Relaxed structures from a DFT study of the Ga vacancy at the threading mixed (a+c) dislocation in GaN (P63mc)

They can include metastable forms and reference structures, such as a clean host or a free molecule. Learned potentials proposed many of the starting structures, and made any amorphous part.

The defect in the dipole's cell (Ga335N336, charge +3), relaxed in r2SCAN:
671
Lattice="19.2073 -19.3712 2.4399 18.9034 19.3712 -3.2153 0 0 10.3674" pbc="T T T"
N 16.958 11.99 -1.881
N 21.718 9.214 -1.766
N 20.17 11.985 -1.764
N 23.339 11.993 -1.789
N 15.479 14.831 -1.843
N 18.717 14.773 -1.679
Ga 13.682 10.148 -1.565
N 21.914 14.763 -1.649
N 20.608 17.538 -1.459
N 17.42 17.582 -1.48
Ga 28.041 7.468 -1.405
Ga 16.898 10.11 -1.285
Ga 26.451 10.169 -1.337
Ga 15.343 12.928 -1.337
Ga 24.914 7.432 -1.155
Ga 23.3 10.162 -1.165
Ga 24.937 12.917 -1.179
Ga 18.553 7.347 -1.141
Ga 21.761 7.39 -1.069
Ga 20.117 10.133 -1.149
Ga 18.573 12.897 -1.143
Ga 21.773 12.908 -1.095
Ga 26.603 4.727 -1.019
Ga 17.147 15.697 -1.029
Ga 20.354 15.671 -0.958
Ga 20.34 4.614 -0.904
Ga 23.511 4.651 -0.906
Ga 35.291 0.98 -0.707
Ga 32.137 1.335 -0.73
Ga 25.443 1.911 -0.665
Ga 28.565 2.079 -0.744
Ga 19.067 18.448 -0.75
Ga 19.139 1.824 -0.623
Ga 22.295 1.867 -0.62
N 32.522 4.752 -0.387
Ga 24.214 -0.893 -0.319
Ga 27.35 -0.816 -0.345
N 7.07 4.638 -0.302
Ga 34.179 3.802 -0.217
Ga 12.845 0.542 -0.14
N 10.347 4.572 -0.128
N 8.861 7.392 -0.08
Ga 26.21 -3.644 0.015
Ga 9.873 0.842 0.016
Ga 3.552 0.915 0.021
Ga 6.72 0.911 0.019
N 31.328 -4.403 0.112
N 10.527 10.202 0.085
Ga 29.486 -3.589 0.222
Ga 5.438 3.692 0.237
N 12.121 7.318 0.206
Ga 16.794 -3.789 0.315
Ga 8.648 3.661 0.313
N 13.716 4.404 0.392
Ga 7.211 6.464 0.434
N 13.727 10.172 0.408
Ga 11.923 3.573 0.543
N 29.749 4.677 0.513
N 28.053 7.418 0.528
Ga 10.429 6.407 0.624
N 15.336 7.277 0.583
N 26.433 10.161 0.606
N 15.374 12.969 0.632
Ga 31.277 -6.319 0.714
N 12.206 -4.761 0.733
N 16.922 10.121 0.681
Ga 15.404 -6.565 0.844
N 18.577 7.328 0.823
N 24.926 7.407 0.79
N 20.124 10.134 0.808
N 23.294 10.161 0.786
N 18.573 12.919 0.817
N 24.902 12.937 0.769
N 10.648 -7.433 0.905
N 33.456 -1.682 0.946
Ga 31.348 3.756 0.947
N 17.14 4.5 0.926
N 26.662 4.676 0.918
N 21.779 7.372 0.885
Ga 12.086 9.194 0.853
N 21.753 12.927 0.859
N 17.125 15.734 0.933
N 23.553 4.622 1.046
Ga 13.677 6.281 1.007
Ga 29.672 6.543 1.02
N 20.317 15.707 0.998
Ga 13.857 -9.24 1.105
N 31.969 1.881 1.132
N 20.38 4.58 1.057
Ga 28.041 9.259 1.11
Ga 13.704 12.036 1.06
Ga 13.847 -4.034 1.191
Ga 33.104 -3.61 1.181
N 28.618 1.997 1.208
Ga 15.284 9.164 1.179
N 19.025 18.498 1.205
N 7.555 -7.393 1.252
N 9.221 -4.665 1.269
N 35.238 1.042 1.266
N 16.012 1.629 1.345
N 19.172 1.779 1.336
N 22.335 1.836 1.337
N 25.486 1.878 1.291
Ga 16.938 11.975 1.337
Ga 12.279 -6.562 1.352
N 30.328 -0.574 1.364
Ga 16.96 6.395 1.401
Ga 26.524 6.53 1.391
Ga 18.516 9.196 1.401
Ga 24.888 9.249 1.372
Ga 23.341 11.992 1.445
Ga 15.453 14.792 1.375
Ga 10.694 -9.216 1.546
N 6.154 -4.61 1.491
Ga 21.722 9.226 1.465
Ga 20.159 11.976 1.462
Ga 18.701 14.743 1.542
N 11.191 -1.981 1.556
N 24.249 -0.922 1.636
N 27.374 -0.85 1.607
Ga 15.617 3.503 1.586
Ga 28.259 3.837 1.554
Ga 20.199 6.45 1.557
Ga 23.383 6.482 1.55
Ga 21.899 14.747 1.58
N 8.046 -1.85 1.671
N 4.881 -1.833 1.74
N 14.752 -1.379 1.693
N 17.904 -1.059 1.718
N 21.087 -0.963 1.661
Ga 35.114 -0.857 1.694
Ga 18.82 3.652 1.747
Ga 25.154 3.735 1.73
N 34.238 3.871 1.711
Ga 17.428 17.53 1.745
Ga 9.161 -6.494 1.794
N 12.829 0.571 1.791
Ga 22.008 3.7 1.785
Ga 20.593 17.513 1.768
Ga 10.825 -3.815 1.851
N 23.04 -3.71 1.938
Ga 32.039 -0.926 1.932
N 19.881 -3.746 2.015
N 26.246 -3.675 1.976
N 3.566 0.941 1.976
N 6.741 0.938 1.973
N 9.887 0.882 1.968
Ga 27.105 1.02 2.012
Ga 30.252 1.273 1.978
Ga 33.748 2.05 2.038
N 19.89 -14.718 2.147
N 23.058 -14.727 2.093
Ga 7.759 -3.705 2.129
Ga 17.669 0.829 2.1
Ga 20.802 0.912 2.081
Ga 23.952 0.948 2.06
N 21.631 -11.978 2.245
N 24.826 -11.971 2.23
N 23.274 -9.225 2.244
N 21.631 -6.484 2.179
N 24.823 -6.461 2.159
Ga 4.624 -3.692 2.241
N 29.499 -3.557 2.155
Ga 14.65 0.575 2.238
N 5.461 3.716 2.195
N 16.776 -14.639 2.296
N 20.101 -9.239 2.348
N 26.49 -9.202 2.304
N 28.062 -6.406 2.309
N 16.774 -3.881 2.253
Ga 28.991 -1.705 2.334
N 8.678 3.697 2.275
N 18.483 -11.957 2.412
N 18.482 -6.53 2.37
Ga 19.555 -1.88 2.435
Ga 22.713 -1.842 2.381
Ga 25.867 -1.803 2.375
Ga 12.863 -1.383 2.395
Ga 9.693 -0.999 2.374
Ga 6.509 -0.93 2.434
N 7.232 6.485 2.394
Ga 19.585 -18.456 2.481
Ga 16.388 -2.032 2.527
Ga 3.335 -0.926 2.463
N 11.956 3.594 2.501
N 16.948 -9.244 2.624
N 10.465 6.427 2.591
Ga 21.472 -15.688 2.685
N 31.347 -6.301 2.692
Ga 21.496 -4.619 2.682
Ga 24.668 -4.59 2.657
Ga 11.555 1.701 2.701
Ga 2.022 1.843 2.695
Ga 5.198 1.848 2.685
Ga 8.375 1.817 2.707
Ga 32.928 4.834 2.707
Ga 18.336 -15.675 2.768
Ga 23.228 -12.91 2.827
N 15.354 -11.919 2.787
Ga 23.243 -7.371 2.831
N 15.346 -6.557 2.782
Ga 27.923 -4.513 2.78
N 12.122 9.192 2.826
Ga 20.076 -12.915 2.911
Ga 21.707 -10.15 2.92
Ga 24.879 -10.13 2.893
Ga 20.099 -7.399 2.943
Ga 26.443 -7.336 2.886
Ga 18.394 -4.671 2.855
Ga 7.097 4.61 2.921
Ga 28.087 -10.122 3.021
N 13.794 -9.237 3.041
N 13.729 -3.784 3.013
N 31.387 3.935 2.981
N 13.741 6.294 2.985
N 29.601 6.525 2.963
N 13.722 12.058 3.032
Ga 18.57 -10.146 3.11
Ga 29.679 -7.287 3.127
Ga 10.357 4.528 3.085
Ga 8.853 7.373 3.137
N 27.99 9.235 3.051
Ga 16.967 -12.873 3.155
Ga 16.982 -7.418 3.239
N 33.109 -3.52 3.155
N 15.314 9.166 3.151
N 12.22 -11.898 3.295
N 12.217 -6.527 3.29
Ga 15.322 -4.711 3.334
N 26.485 6.49 3.332
N 24.865 9.228 3.318
Ga 10.493 10.18 3.297
N 16.956 11.994 3.303
N 15.468 14.845 3.346
Ga 31.395 -4.464 3.366
N 16.989 6.376 3.367
Ga 12.083 7.289 3.416
N 18.532 9.193 3.362
N 21.72 9.214 3.418
N 20.17 11.985 3.42
N 23.34 11.992 3.395
Ga 15.433 -10.11 3.469
N 10.652 -9.214 3.484
N 15.55 3.517 3.522
N 28.267 3.822 3.507
N 20.196 6.427 3.514
N 23.363 6.449 3.5
N 18.717 14.774 3.505
N 21.915 14.763 3.535
Ga 13.845 -12.823 3.571
N 35.095 -0.808 3.646
Ga 13.762 4.415 3.632
Ga 13.683 10.149 3.62
Ga 13.847 -7.424 3.687
N 9.108 -6.468 3.736
N 18.785 3.623 3.706
N 21.979 3.661 3.74
N 25.135 3.694 3.678
Ga 29.89 4.778 3.741
Ga 28.07 7.455 3.741
N 20.612 17.539 3.724
N 17.432 17.584 3.703
N 10.733 -3.74 3.785
N 32.092 -0.559 3.775
Ga 15.302 7.282 3.793
Ga 26.456 10.166 3.84
Ga 15.34 12.938 3.846
Ga 12.282 -10.089 3.924
N 30.229 1.29 3.908
Ga 16.898 10.112 3.898
Ga 12.351 -4.716 3.98
N 17.625 0.791 4.049
N 20.759 0.865 4.034
N 23.912 0.903 4.015
N 27.085 0.992 3.966
N 33.766 2.097 3.997
Ga 18.555 7.347 4.043
Ga 24.927 7.428 4.026
Ga 20.118 10.133 4.034
Ga 23.303 10.16 4.018
Ga 18.573 12.898 4.041
Ga 24.937 12.917 4.003
Ga 10.712 -7.405 4.15
N 7.695 -3.662 4.075
Ga 17.093 4.553 4.139
Ga 26.674 4.727 4.13
Ga 21.767 7.389 4.113
Ga 21.774 12.907 4.089
N 4.574 -3.656 4.193
Ga 33.482 -1.729 4.21
N 14.615 0.548 4.171
Ga 17.146 15.7 4.154
Ga 20.354 15.672 4.225
N 22.669 -1.889 4.335
N 25.833 -1.846 4.329
N 28.954 -1.776 4.281
N 12.816 -1.323 4.331
N 9.635 -0.951 4.333
Ga 20.349 4.614 4.279
Ga 23.536 4.651 4.273
N 19.578 -18.419 4.438
N 19.508 -1.933 4.389
N 3.282 -0.883 4.417
N 6.45 -0.885 4.389
Ga 28.586 2.095 4.419
Ga 19.074 18.453 4.435
Ga 7.581 -7.39 4.492
Ga 9.25 -4.685 4.512
N 16.389 -2.109 4.477
Ga 35.306 0.958 4.488
Ga 32.079 1.363 4.524
Ga 25.452 1.916 4.521
N 21.49 -15.666 4.639
N 21.448 -4.659 4.634
N 24.647 -4.62 4.617
Ga 15.986 1.711 4.566
Ga 19.141 1.825 4.561
N 1.965 1.889 4.649
N 5.147 1.889 4.64
Ga 22.299 1.869 4.564
N 18.359 -15.647 4.72
Ga 6.149 -4.623 4.726
Ga 30.306 -0.564 4.653
N 11.492 1.782 4.659
N 8.332 1.864 4.664
N 23.233 -12.894 4.781
N 23.223 -7.386 4.785
N 26.449 -7.35 4.849
N 18.318 -4.728 4.799
N 27.922 -4.561 4.751
Ga 11.14 -2.065 4.789
Ga 27.351 -0.811 4.843
N 20.064 -12.9 4.861
N 21.689 -10.149 4.871
N 24.883 -10.126 4.851
N 20.051 -7.42 4.89
Ga 8.016 -1.88 4.898
Ga 14.728 -1.284 4.929
Ga 17.882 -0.992 4.939
Ga 21.058 -0.922 4.888
Ga 24.215 -0.889 4.865
N 7.066 4.637 4.882
N 28.112 -10.117 4.986
Ga 4.857 -1.855 4.968
Ga 12.845 0.542 5.043
Ga 34.21 3.695 4.953
N 16.939 -12.843 5.1
N 18.531 -10.147 5.054
N 29.72 -7.294 5.1
N 10.346 4.572 5.056
N 8.859 7.391 5.104
Ga 18.045 -17.505 5.178
N 16.912 -7.444 5.181
Ga 19.868 -3.7 5.248
Ga 23.014 -3.677 5.165
Ga 26.214 -3.642 5.197
Ga 9.872 0.842 5.2
Ga 3.55 0.918 5.204
Ga 6.719 0.912 5.202
Ga 23.108 -14.754 5.323
N 15.201 -4.798 5.272
N 31.329 -4.399 5.303
N 10.526 10.2 5.268
Ga 19.972 -14.754 5.38
N 15.388 -10.107 5.409
Ga 21.633 -6.454 5.411
Ga 24.805 -6.436 5.385
Ga 29.489 -3.602 5.418
Ga 5.433 3.692 5.421
N 12.12 7.318 5.39
Ga 21.676 -11.986 5.478
Ga 24.844 -11.981 5.457
Ga 23.286 -9.214 5.474
Ga 26.478 -9.201 5.526
Ga 28.022 -6.4 5.529
Ga 16.796 -3.787 5.498
Ga 8.646 3.661 5.496
Ga 16.936 -14.688 5.552
N 13.837 -12.742 5.553
Ga 18.564 -11.964 5.649
Ga 20.141 -9.223 5.584
N 13.771 -7.462 5.627
Ga 18.512 -6.487 5.61
N 13.716 4.403 5.576
Ga 7.208 6.463 5.618
N 13.726 10.173 5.592
Ga 11.922 3.573 5.727
N 28.012 7.445 5.691
N 29.761 4.722 5.764
Ga 10.428 6.406 5.808
N 15.335 7.277 5.766
N 26.42 10.172 5.787
N 15.374 12.967 5.813
N 12.224 -10.123 5.864
Ga 17.023 -9.222 5.862
Ga 31.28 -6.318 5.902
N 12.207 -4.758 5.918
N 16.922 10.12 5.864
Ga 15.477 -11.895 5.982
Ga 15.406 -6.56 6.025
N 18.576 7.328 6.006
N 24.918 7.412 5.973
Ga 12.085 9.193 6.037
N 20.122 10.134 5.992
N 23.289 10.163 5.968
N 18.572 12.92 6.001
N 21.751 12.927 6.042
N 24.898 12.941 5.952
N 10.649 -7.43 6.089
N 17.14 4.5 6.11
N 26.659 4.688 6.077
N 21.776 7.373 6.068
N 17.124 15.734 6.115
N 33.472 -1.66 6.153
N 20.38 4.58 6.24
N 23.553 4.624 6.226
Ga 13.676 6.281 6.19
Ga 29.618 6.678 6.228
Ga 13.701 12.039 6.242
N 20.317 15.706 6.182
Ga 13.863 -9.232 6.282
N 30.947 4.439 6.305
Ga 28.019 9.283 6.297
N 7.555 -7.394 6.435
Ga 13.848 -4.028 6.375
Ga 33.106 -3.557 6.397
N 35.298 1.058 6.445
N 28.623 2.02 6.367
Ga 15.283 9.164 6.362
N 19.023 18.495 6.388
Ga 12.308 -11.899 6.495
Ga 12.279 -6.559 6.533
N 9.222 -4.665 6.452
N 32.151 1.349 6.464
N 16.012 1.629 6.529
N 19.173 1.779 6.52
N 22.338 1.837 6.521
N 25.495 1.882 6.479
Ga 16.938 11.975 6.519
N 30.291 -0.606 6.578
Ga 16.959 6.395 6.584
Ga 26.504 6.532 6.577
Ga 18.515 9.196 6.584
Ga 21.719 9.227 6.648
Ga 24.88 9.252 6.556
Ga 20.158 11.977 6.645
Ga 23.339 11.994 6.628
Ga 15.454 14.788 6.552
Ga 10.697 -9.218 6.717
N 6.154 -4.611 6.674
N 11.19 -1.98 6.739
Ga 20.197 6.45 6.74
Ga 23.376 6.483 6.733
Ga 18.7 14.744 6.725
N 21.087 -0.963 6.845
N 24.248 -0.921 6.819
N 27.373 -0.856 6.794
Ga 15.616 3.502 6.769
Ga 28.183 3.809 6.769
N 34.04 3.936 6.822
Ga 21.898 14.747 6.764
N 4.882 -1.833 6.924
N 8.046 -1.85 6.855
N 14.751 -1.381 6.876
N 17.904 -1.059 6.901
Ga 35.131 -0.849 6.884
Ga 18.819 3.651 6.93
Ga 25.146 3.739 6.909
Ga 17.417 17.535 6.927
Ga 9.161 -6.494 6.976
Ga 10.825 -3.814 7.034
Ga 32.121 -0.58 7.016
N 12.829 0.572 6.974
Ga 22.006 3.7 6.968
Ga 20.591 17.511 6.951
N 17.995 -17.448 7.136
N 23.04 -3.71 7.122
Ga 30.25 1.302 7.12
N 19.882 -3.746 7.199
N 26.246 -3.677 7.158
N 3.569 0.944 7.159
N 6.741 0.939 7.156
N 9.887 0.883 7.151
Ga 23.955 0.948 7.243
Ga 27.114 1.012 7.193
Ga 33.778 2.03 7.208
N 19.864 -14.717 7.333
N 23.047 -14.727 7.278
N 24.822 -6.462 7.342
Ga 7.759 -3.705 7.312
Ga 17.67 0.829 7.284
Ga 20.803 0.911 7.265
N 21.624 -11.979 7.429
N 24.823 -11.973 7.414
N 23.273 -9.226 7.428
N 21.631 -6.484 7.363
N 16.775 -3.882 7.436
Ga 4.624 -3.692 7.425
N 29.504 -3.586 7.36
Ga 14.651 0.575 7.422
N 5.453 3.717 7.378
N 16.718 -14.63 7.503
N 20.101 -9.241 7.531
N 26.488 -9.205 7.487
N 28.058 -6.414 7.493
Ga 29.015 -1.717 7.518
N 8.676 3.697 7.458
N 30.99 4.113 7.532
N 18.467 -11.959 7.595
N 18.484 -6.531 7.554
Ga 19.555 -1.88 7.619
Ga 22.713 -1.841 7.565
Ga 25.868 -1.804 7.558
Ga 12.861 -1.38 7.578
Ga 9.693 -0.999 7.558
Ga 3.337 -0.925 7.647
Ga 6.51 -0.93 7.617
N 7.229 6.485 7.577
Ga 19.583 -18.452 7.66
Ga 16.388 -2.032 7.711
N 11.955 3.595 7.684
N 16.954 -9.244 7.806
Ga 24.668 -4.591 7.84
N 10.464 6.427 7.774
Ga 21.462 -15.688 7.872
N 15.325 -11.933 7.947
N 31.344 -6.302 7.877
Ga 21.496 -4.619 7.866
Ga 11.555 1.702 7.885
Ga 2.027 1.845 7.881
Ga 5.2 1.849 7.87
Ga 8.375 1.817 7.891
Ga 18.329 -15.687 7.97
Ga 23.223 -12.91 8.012
Ga 23.242 -7.372 8.015
N 15.348 -6.558 7.964
Ga 18.395 -4.671 8.039
Ga 27.916 -4.523 7.966
Ga 32.72 4.739 8.032
N 12.12 9.191 8.009
Ga 20.067 -12.913 8.098
Ga 21.706 -10.15 8.105
Ga 24.877 -10.132 8.078
Ga 20.1 -7.4 8.128
Ga 26.441 -7.34 8.07
Ga 7.093 4.611 8.104
N 29.578 6.537 8.141
Ga 28.086 -10.123 8.204
N 13.797 -9.236 8.226
N 13.73 -3.787 8.198
N 13.74 6.293 8.168
N 27.986 9.234 8.237
N 13.721 12.057 8.215
Ga 18.574 -10.147 8.298
Ga 29.678 -7.289 8.31
Ga 10.355 4.528 8.269
Ga 8.852 7.373 8.32
N 15.314 9.166 8.334
Ga 16.953 -12.86 8.351
Ga 16.984 -7.414 8.425
N 33.107 -3.524 8.358
N 12.209 -11.913 8.454
N 12.216 -6.528 8.473
Ga 15.323 -4.711 8.518
Ga 31.366 -4.45 8.527
N 26.472 6.488 8.52
N 18.532 9.192 8.546
N 24.862 9.23 8.502
Ga 10.492 10.18 8.481
N 16.987 6.376 8.55
Ga 12.082 7.289 8.6
Ga 15.447 -10.084 8.653
N 10.639 -9.211 8.661
N 15.547 3.516 8.704
N 28.127 3.773 8.684
N 20.192 6.426 8.697
N 23.354 6.449 8.684
N 35.083 -0.808 8.834
Ga 13.761 4.415 8.815
Ga 13.849 -7.417 8.873
N 9.105 -6.466 8.919
N 18.779 3.621 8.889
N 21.963 3.658 8.922
N 25.092 3.688 8.859
Ga 13.865 -12.541 8.964
N 10.733 -3.74 8.968
N 32.089 -0.524 8.966
Ga 29.669 4.794 8.953
Ga 15.3 7.282 8.977
Ga 12.27 -10.051 9.1
N 27.077 0.978 9.149
N 30.244 1.384 9.052
N 33.808 2.134 9.147
Ga 12.351 -4.715 9.164
N 17.623 0.789 9.233
N 20.756 0.862 9.218
N 23.906 0.897 9.197
Ga 10.709 -7.397 9.335
N 7.695 -3.661 9.258
Ga 33.445 -1.74 9.341
Ga 17.089 4.552 9.322
N 4.573 -3.655 9.376
N 14.615 0.546 9.354
N 22.668 -1.892 9.519
N 25.832 -1.851 9.514
N 28.971 -1.753 9.472
N 12.816 -1.324 9.514
N 9.635 -0.951 9.517
N 19.591 -18.412 9.618
N 19.506 -1.936 9.574
N 3.281 -0.884 9.601
N 6.45 -0.885 9.573
Ga 7.576 -7.383 9.676
Ga 9.25 -4.683 9.696
N 16.388 -2.112 9.661
N 21.467 -15.661 9.823
N 21.446 -4.661 9.818
N 24.644 -4.622 9.8
Ga 30.323 -0.52 9.786
Ga 15.985 1.71 9.75
N 11.492 1.782 9.842
N 1.97 1.885 9.835
N 5.15 1.888 9.825
N 8.332 1.864 9.847
N 18.298 -15.634 9.911
Ga 6.147 -4.621 9.91
N 27.92 -4.557 9.934
N 20.051 -12.899 10.044
N 23.227 -12.894 9.965
N 24.881 -10.126 10.035
N 23.221 -7.388 9.969
N 26.448 -7.349 10.033
N 18.316 -4.733 9.983
Ga 11.14 -2.065 9.973
N 21.684 -10.15 10.055
N 20.048 -7.424 10.074
Ga 8.016 -1.88 10.082
Ga 14.727 -1.285 10.113
Ga 17.881 -0.993 10.123
Ga 21.056 -0.925 10.072
N 18.522 -10.152 10.24
N 28.111 -10.117 10.17
Ga 4.857 -1.855 10.152
N 16.911 -12.836 10.281
N 29.718 -7.295 10.284
Ga 23.011 -3.679 10.349
Ga 18.065 -17.506 10.377
N 16.905 -7.455 10.365
Ga 19.866 -3.704 10.432
Ga 23.098 -14.753 10.507
N 15.201 -4.804 10.456
Ga 19.943 -14.75 10.569
Ga 24.841 -11.981 10.641
N 15.37 -10.139 10.589
Ga 21.631 -6.457 10.596
Ga 24.803 -6.437 10.569
Ga 16.835 -14.683 10.725
Ga 21.67 -11.988 10.663
Ga 23.283 -9.215 10.658
Ga 26.477 -9.201 10.71
Ga 28.022 -6.397 10.713
N 13.804 -12.787 10.814
Ga 18.551 -11.971 10.837
Ga 20.135 -9.227 10.77
N 13.769 -7.47 10.811
Ga 18.507 -6.493 10.796
N 12.213 -10.13 11.035
Ga 17.01 -9.235 11.053
Ga 15.473 -11.918 11.235
Ga 12.282 -11.882 11.741
N 18.008 -17.456 12.33
